Relaxed structures from a DFT study of an O vacancy near the interface of Al2O3 on Al0.25Ga0.75N(0001)

They can include metastable forms and reference structures, such as a clean host or a free molecule. Learned potentials proposed many of the starting structures, and made any amorphous part.

A periodic cell (Al142Ga112H8N150O157, charge +1, net moment 1 μB), relaxed in HSE06:
569
Lattice="11.037 11.47 0 -11.92 11.47 0 -0.3357 -0.4538 23.5157" pbc="T T T"
N -8.437 12.35 0.014
N 3.042 12.363 0.015
N -6.354 14.649 0.042
N 5.128 14.652 0.043
N 2.521 3.998 0.122
N -0.537 4.795 0.117
N -3.649 5.496 0.067
N 0.793 10.095 0.065
N 2.082 15.477 0.116
N -0.977 16.263 0.134
N -4.087 16.963 0.079
N 0.355 21.554 0.064
N 0.351 1.68 0.205
N 4.703 6.292 0.208
N -4.571 8.592 0.184
N 6.911 8.597 0.193
N -0.093 13.156 0.209
N -3.205 13.868 0.164
N 8.278 13.87 0.156
N 4.253 17.761 0.212
N 1.727 7.083 0.283
N -1.448 7.846 0.324
N -7.543 9.324 0.254
N 3.938 9.335 0.257
N -2.374 10.923 0.328
N 9.108 10.923 0.332
N -5.394 11.632 0.322
N 6.087 11.637 0.325
N 1.283 18.551 0.296
N -1.893 19.315 0.346
Al -6.757 12.926 0.73
Al 4.725 12.932 0.731
Ga -9.744 13.647 0.727
Ga 1.734 13.656 0.726
Ga -4.583 15.187 0.698
Ga 6.901 15.189 0.69
Ga -1.007 3.006 0.756
Ga 1.213 5.256 0.807
Ga -1.918 6.001 0.807
Ga -4.951 6.764 0.783
Al 3.478 7.577 0.85
Ga -8.92 10.621 0.765
Ga 2.557 10.63 0.761
Ga -0.531 11.341 0.811
Ga -1.452 14.473 0.767
Ga -7.611 15.936 0.77
Ga 3.871 15.934 0.776
Ga 0.775 16.725 0.819
Ga -2.358 17.47 0.825
Ga -5.391 18.238 0.788
Ga -0.969 22.808 0.811
Ga 0.346 8.354 0.852
Ga -2.823 9.093 0.898
Ga 8.655 9.099 0.912
Al -5.826 9.834 0.864
Al 5.656 9.84 0.867
Al -3.647 12.186 0.888
Al 7.836 12.191 0.887
Al 3.033 19.043 0.861
Ga -0.096 19.821 0.866
N -0.969 2.97 2.708
N 4.307 4.491 2.728
N -4.967 6.798 2.739
N 6.515 6.8 2.742
N 3.391 7.562 2.736
N -5.83 9.889 2.75
N -8.936 10.666 2.725
N 2.543 10.672 2.723
N -6.758 12.864 2.673
N 4.722 12.867 2.677
N -9.773 13.638 2.702
N 1.704 13.643 2.703
N -1.413 14.44 2.717
N -4.532 15.196 2.694
N 6.948 15.197 2.69
N 3.865 15.961 2.734
N 2.948 19.03 2.746
N 1.232 5.303 2.759
N -1.876 6.014 2.762
N 0.384 8.308 2.793
N -2.763 9.09 2.814
N 8.717 9.091 2.826
N 5.652 9.892 2.752
N -0.538 11.373 2.754
N 10.943 11.369 2.754
N -3.687 12.152 2.764
N 7.795 12.154 2.764
N 0.791 16.772 2.77
N -2.316 17.483 2.776
N -0.056 19.776 2.805
Ga 2.541 3.976 3.345
Ga 3.86 9.368 3.348
Al -5.427 11.652 3.339
Al 6.055 11.655 3.339
Al -8.485 12.4 3.339
Al 2.993 12.404 3.339
Ga -6.292 14.663 3.322
Ga 5.19 14.666 3.325
Ga 0.359 1.697 3.356
Ga -0.537 4.748 3.38
Ga -3.655 5.504 3.358
Ga 4.744 6.284 3.354
Al 1.674 7.045 3.375
Ga -1.418 7.806 3.381
Ga -4.534 8.578 3.406
Ga 6.945 8.58 3.411
Ga -7.62 9.365 3.356
Ga 0.801 10.116 3.397
Ga -2.323 10.888 3.393
Ga 9.158 10.891 3.398
Ga -0.082 13.168 3.361
Ga -3.194 13.944 3.358
Ga 8.287 13.947 3.354
Ga 2.101 15.446 3.355
Ga -0.977 16.216 3.392
Ga -4.097 16.973 3.365
Ga 4.303 17.754 3.362
Al 1.233 18.514 3.387
Ga -1.859 19.277 3.393
Ga 0.361 21.584 3.406
N -5.404 11.647 5.24
N 6.079 11.649 5.24
N 0.311 1.72 5.315
N -2.697 2.477 5.313
N 2.541 3.976 5.298
N -0.553 4.707 5.341
N -3.67 5.545 5.312
N -6.689 6.313 5.323
N 4.792 6.314 5.312
N 1.663 7.035 5.274
N -1.446 7.837 5.333
N -7.644 9.383 5.308
N 3.837 9.387 5.299
N 0.823 10.126 5.343
N -2.308 10.837 5.345
N -8.519 12.365 5.257
N 2.959 12.37 5.26
N -0.129 13.192 5.321
N -3.14 13.945 5.317
N -6.28 14.684 5.279
N 5.199 14.687 5.285
N 2.099 15.448 5.308
N -4.11 17.014 5.319
N 1.22 18.503 5.286
N -1.883 19.306 5.345
N -4.492 8.561 5.357
N 6.988 8.562 5.362
N -10.655 10.123 5.352
N 9.174 10.838 5.351
N -0.994 16.176 5.352
Ga 2.095 2.192 5.945
Al -0.974 2.958 5.945
Ga -4.063 3.735 5.915
Ga 4.317 4.506 5.89
Ga 1.221 5.253 5.948
Ga -1.875 6.026 5.921
Al -4.95 6.806 5.911
Al 6.528 6.806 5.911
Ga -8.056 7.58 5.931
Ga 3.427 7.582 5.914
Ga 0.345 8.326 5.935
Al -2.745 9.084 5.93
Al 8.737 9.085 5.935
Ga -5.849 9.866 5.912
Ga 5.631 9.868 5.91
Al -8.931 10.631 5.93
Al 2.549 10.631 5.921
Ga -3.637 12.147 5.919
Ga 7.845 12.151 5.921
Ga -6.748 12.899 5.898
Ga 4.735 12.899 5.895
Ga -4.51 15.202 5.915
Ga 3.872 15.975 5.902
Ga -2.316 17.495 5.931
Ga -0.087 -0.082 5.967
Ga -0.533 11.387 5.96
Ga 1.654 13.667 5.954
Al -1.419 14.428 5.95
Ga 0.779 16.724 5.964
Ga -0.092 19.794 5.952
N 4.272 4.497 7.833
N -4.941 6.808 7.799
N 6.536 6.807 7.8
N -2.722 9.099 7.828
N 8.763 9.097 7.834
N -8.912 10.608 7.831
N 2.57 10.605 7.822
N 4.726 12.914 7.847
N 3.822 15.965 7.85
N -0.047 -0.053 7.927
N 2.063 2.23 7.924
N -0.973 2.905 7.857
N -4.035 3.702 7.869
N 1.254 5.227 7.926
N -1.856 6.012 7.864
N -8.053 7.619 7.89
N 3.435 7.622 7.869
N 0.352 8.316 7.886
N -5.892 9.875 7.858
N 5.59 9.875 7.859
N -0.496 11.418 7.92
N -3.634 12.172 7.877
N 7.85 12.176 7.88
N -6.76 12.918 7.85
N 1.622 13.707 7.942
N -1.421 14.376 7.865
N -4.483 15.172 7.867
N 0.809 16.698 7.943
N -2.295 17.481 7.876
N -0.083 19.778 7.905
Ga -6.714 6.3 8.416
Ga 4.76 6.298 8.412
Ga -4.514 8.621 8.436
Ga 6.968 8.618 8.431
Al -3.177 13.915 8.447
Ga -6.292 14.707 8.438
Ga 5.193 14.705 8.428
Al 0.337 1.691 8.542
Al -2.722 2.45 8.455
Al 2.575 3.972 8.478
Ga -0.567 4.719 8.503
Ga -3.632 5.525 8.467
Ga 1.682 7.053 8.505
Ga -1.417 7.794 8.504
Al -7.619 9.382 8.468
Al 3.862 9.377 8.464
Ga 0.813 10.094 8.533
Ga -2.282 10.887 8.498
Ga 9.203 10.889 8.494
Ga -5.418 11.662 8.491
Ga 6.07 11.66 8.491
Ga -8.521 12.394 8.509
Ga 2.964 12.388 8.493
Al -0.11 13.158 8.535
Al 2.123 15.455 8.511
Ga -1.005 16.187 8.518
Ga -4.076 16.992 8.461
Ga 1.235 18.511 8.549
Ga -1.851 19.263 8.517
Ga -10.663 10.088 8.55
N -2.689 2.47 10.339
N -6.695 6.279 10.335
N 4.776 6.279 10.336
N -3.159 13.931 10.329
N 2.659 3.983 10.391
N -3.659 5.539 10.418
N -4.532 8.707 10.371
N 6.955 8.699 10.368
N -7.617 9.425 10.363
N 3.866 9.412 10.364
N -2.258 10.889 10.45
N 9.231 10.888 10.441
N -5.457 11.68 10.446
N -6.309 14.745 10.379
N 5.174 14.736 10.363
N -4.104 17.008 10.412
N 0.317 1.684 10.497
N -0.594 4.699 10.477
N 1.701 7.029 10.482
N -1.409 7.761 10.453
N -10.618 10.03 10.522
N 0.861 10.044 10.504
N 6.038 11.669 10.453
N -8.544 12.367 10.482
N 2.946 12.354 10.463
N -0.131 13.15 10.489
N 2.193 15.475 10.454
N -1.047 16.156 10.493
N 1.256 18.476 10.547
N -1.839 19.227 10.472
Ga -4.06 3.716 10.909
Ga 1.241 5.201 10.892
Ga 6.512 6.87 10.944
Ga -4.509 15.189 10.911
Al -1.009 2.934 11.043
Al 4.388 4.563 10.986
Ga -4.96 6.876 10.963
Ga -7.965 7.609 10.959
Ga 3.502 7.597 10.967
Ga -2.721 9.111 10.999
Ga 8.766 9.115 10.984
Al -5.876 9.919 10.982
Al 5.608 9.905 10.978
Ga -6.786 12.985 11.019
Ga 4.706 12.975 10.999
Ga 1.662 13.682 11.014
Al -1.485 14.381 11.012
Al 3.966 16.03 10.975
Ga 0.757 16.669 11.029
Ga 2.096 2.235 11.066
Ga 0.348 8.254 11.144
Al -8.915 10.606 11.112
Al 2.567 10.599 11.105
Ga -3.645 12.154 11.056
Ga 7.855 12.159 11.05
Ga -1.93 6.01 11.17
Ga -11.965 11.29 11.175
Ga -0.493 11.284 11.179
Ga -2.377 17.477 11.156
Ga -0.089 19.711 11.212
H -3.652 12.182 12.595
H 7.889 12.175 12.591
O 1.167 4.992 12.725
O -4.816 7.376 12.723
O 6.614 7.362 12.71
O -7.47 7.548 12.725
O 5.353 9.9 12.722
O -6.104 9.963 12.729
O 6.925 14.825 12.741
O 4.378 16.226 12.732
O 3.888 7.48 12.774
O -2.362 8.978 12.822
O -7.14 13.498 12.848
O 4.343 13.475 12.816
O -1.549 14.336 12.839
O -4.55 14.893 12.762
O -7.183 16.227 12.759
O -2.82 20.466 12.818
O -1.05 2.974 12.873
O -8.869 10.807 12.909
O 2.62 10.798 12.905
O 0.4 16.421 12.887
O 1.911 2.434 12.998
O -2.442 6.118 13.01
O -0.214 10.75 12.995
O 1.482 13.832 12.962
O -2.931 17.606 12.996
O -0.662 22.215 12.99
O 0.262 7.885 13.055
O -0.212 19.317 13.138
Al -3.758 19.177 13.523
Al -3.264 7.663 13.559
Al 0.065 14.789 13.56
Al 5.287 14.835 13.611
Al -6.195 14.867 13.63
Al -2.699 2.845 13.75
Al 0.534 3.558 13.672
Al 5.333 8.287 13.683
Al -6.081 8.356 13.687
Al 3.698 17.566 13.704
Al 4.003 6.042 13.796
Al 0.848 6.373 13.788
Al 4.193 10.719 13.827
Al -7.293 10.761 13.831
Al -3.167 14.336 13.794
Al -0.866 9.213 13.943
Al 2.95 13.578 13.948
Al -1.304 20.698 13.936
Al -8.553 13.635 13.981
Al 0.334 17.814 14.03
Al -10.317 11.186 14.186
Al 1.166 11.164 14.192
O 2.123 17.602 14.454
O -0.352 5.364 14.607
O 8.263 12.743 14.621
O -3.203 12.753 14.629
O 2.426 6.166 14.656
O -4.466 8.595 14.749
O 6.98 8.564 14.747
Al -2.659 17.229 14.744
Al -2.133 5.704 14.798
O -6.353 11.899 14.82
O 5.104 11.875 14.811
O 3.734 14.939 14.822
O -6.313 6.821 14.896
O 5.142 6.763 14.899
O -7.207 9.33 14.861
O 4.268 9.296 14.866
O -7.691 14.97 14.871
O -1.871 7.607 14.994
O -8.795 12.166 14.993
O 2.663 12.153 14.999
O -2.366 19.055 14.998
O 0.451 0.819 15.062
O -2.443 3.956 15.05
O 0.761 9.671 15.131
O -1.963 10.212 15.124
O 9.499 10.189 15.132
O 0.022 12.313 15.052
O -5.096 14.41 15.07
O 6.276 14.376 15.075
O -2.707 15.467 15.08
O 0.315 21.159 15.126
Al -1.726 11.932 15.254
Al 9.742 11.92 15.261
O 0.194 14.863 15.295
O 0.864 3.362 15.409
Al -4.84 12.544 15.442
Al 6.611 12.557 15.431
O -3.939 5.857 15.546
O -4.368 17.297 15.587
Al -3.431 9.556 15.846
Al 8.007 9.558 15.834
O 0.219 17.632 15.932
Al 6.516 7.243 16.006
Al -4.932 7.264 16.003
Al -3.976 4.141 16.175
Al -0.773 16.127 16.205
Al 1.952 17.803 16.2
Al -0.11 4.746 16.334
Al -4.431 15.612 16.255
Al 2.361 6.349 16.426
O -4.182 11.019 16.413
O 7.267 11.017 16.401
Al -7.392 12.226 16.358
Al 4.072 12.227 16.357
Al -7.455 9.017 16.54
Al 0.555 1.938 16.562
Al 4.032 9.03 16.557
Al 0.102 13.425 16.562
Al -7.566 15.321 16.617
Al 3.88 15.324 16.554
O 2.517 8.104 16.725
O 2.047 19.523 16.675
O -1.161 1.284 16.782
O -1.722 5.69 16.824
Al 0.993 9.116 16.778
O -1.606 12.8 16.767
Al 0.552 20.592 16.753
O 0.749 6.143 16.882
Al -1.822 7.469 16.914
O -2.095 17.204 16.913
Al -2.303 18.963 16.9
O -3.478 8.184 16.982
O -5.746 12.818 17.029
O 5.706 12.808 17.03
O -3.945 19.659 16.981
O 3.36 13.739 17.139
O 5.308 7.935 17.218
O -6.164 7.951 17.207
O -8.097 13.725 17.154
O 5.453 15.884 17.205
O 2.712 16.573 17.198
O 3.276 5.113 17.293
O -0.668 8.78 17.303
O -7.527 10.652 17.288
O 3.952 10.661 17.294
O -5.983 15.864 17.268
O -1.082 20.185 17.315
O -0.59 14.94 17.544
O -0.209 3.413 17.554
O -2.998 3.704 17.664
O -3.389 15.202 17.675
Al -1.87 2.386 17.949
Al -4.753 11.754 17.934
Al 6.715 11.759 17.928
O -10.412 12.795 18.004
O 1.047 12.802 17.985
Al -2.316 13.852 17.97
O -9.916 9.795 18.34
O 1.564 9.811 18.364
Al -2.407 5.245 18.557
O 8.043 12.573 18.641
Al -2.844 16.741 18.616
O -3.43 12.581 18.651
Al -8.667 13.697 18.828
Al 2.852 13.719 18.835
O -1.758 7.119 18.862
Al -6.424 7.576 18.922
Al 5.057 7.586 18.947
O -2.231 18.622 18.922
Al -1.204 9.213 18.978
Al 5.431 16.011 19.026
Al -1.659 20.662 18.988
O -5.584 10.702 19.082
O 5.893 10.709 19.086
Al -10.407 11.375 19.096
Al 1.074 11.395 19.094
Al -6.048 16.018 19.104
O 2.095 3.592 19.216
O -7.761 8.713 19.227
O -2.804 10.025 19.216
O 8.671 10.018 19.21
Al -7.405 10.556 19.207
Al 4.072 10.572 19.214
O -0.641 10.931 19.18
O 1.669 15.07 19.211
Al 2.443 16.712 19.201
O 4.163 17.378 19.226
O 1.145 18.027 19.197
O -1.083 22.379 19.168
Al 0.265 3.366 19.34
Al 2.913 5.22 19.255
O 4.636 5.924 19.31
O 3.733 8.734 19.257
Al -0.162 14.853 19.341
O 1.678 6.566 19.365
O -0.929 2.059 19.478
O -0.847 4.844 19.496
Al 1.935 8.371 19.531
O -8.532 11.981 19.469
O 2.946 12.003 19.463
O -1.36 13.548 19.468
O -7.15 14.659 19.547
O 4.355 14.655 19.529
O -1.283 16.331 19.514
Al 1.481 19.832 19.5
O -3.975 5.121 19.563
Al -2.077 11.864 19.575
Al 9.398 11.858 19.559
O -4.397 16.586 19.594
Al -0.192 6.575 19.695
Al -4.379 9.595 19.721
Al 7.097 9.609 19.731
Al -0.675 18.066 19.75
O -5.009 8.01 19.801
O 6.481 8.018 19.811
O 0.111 8.432 19.956
O -0.33 19.904 19.973
O -10.341 11.096 21.011
O 1.131 11.132 21.016
O 2.559 16.557 21.146
O 0.532 3.53 21.219
O 3.034 5.033 21.179
O -7.515 10.504 21.179
O 3.967 10.535 21.186
O -5.216 13.48 21.228
O 6.266 13.48 21.229
O 0.097 15.012 21.216
O -9.437 8.54 21.326
O 2.038 8.595 21.346
O -2.64 12.002 21.294
O 8.838 11.994 21.286
O -8.537 13.659 21.426
O 2.952 13.688 21.417
Al -6.713 14.318 21.436
Al 4.78 14.329 21.428
O -6.142 16.151 21.415
O 5.318 16.161 21.418
O -2.561 3.772 21.474
Al -3.912 5.044 21.511
O -0.679 6.288 21.456
O -4.255 9.668 21.49
O 7.222 9.675 21.5
Al -8.75 11.829 21.547
O -2.994 15.236 21.488
Al -4.344 16.511 21.545
O -1.125 17.759 21.492
O -3.478 6.84 21.6
O -6.673 7.547 21.588
O 4.806 7.561 21.602
O -1.47 9.198 21.62
Al 0.464 9.524 21.63
Al 2.727 11.852 21.551
O -3.923 18.31 21.619
O -1.916 20.66 21.628
Al 0.027 20.969 21.633
Al -0.902 4.467 21.717
Al 1.791 15.047 21.746
Al -1.339 15.93 21.744
Al 2.224 3.55 21.755
Al -4.872 7.986 21.755
Al 6.607 7.994 21.763
Al -3.604 13.509 21.789
Al 7.883 13.51 21.776
Al 4.452 5.814 21.858
Al -7.827 8.904 21.905
Al 3.657 8.929 21.907
Al 3.995 17.283 21.866
Al -1.867 7.459 22.014
Al -2.747 10.392 22.025
Al 8.734 10.395 22.03
Al -2.321 18.933 22.041
H 0.006 1.205 22.702
H -0.436 12.68 22.706
H 1.361 6.653 22.78
H -5.698 11.156 22.814
H 5.782 11.164 22.817
H 0.921 18.122 22.793
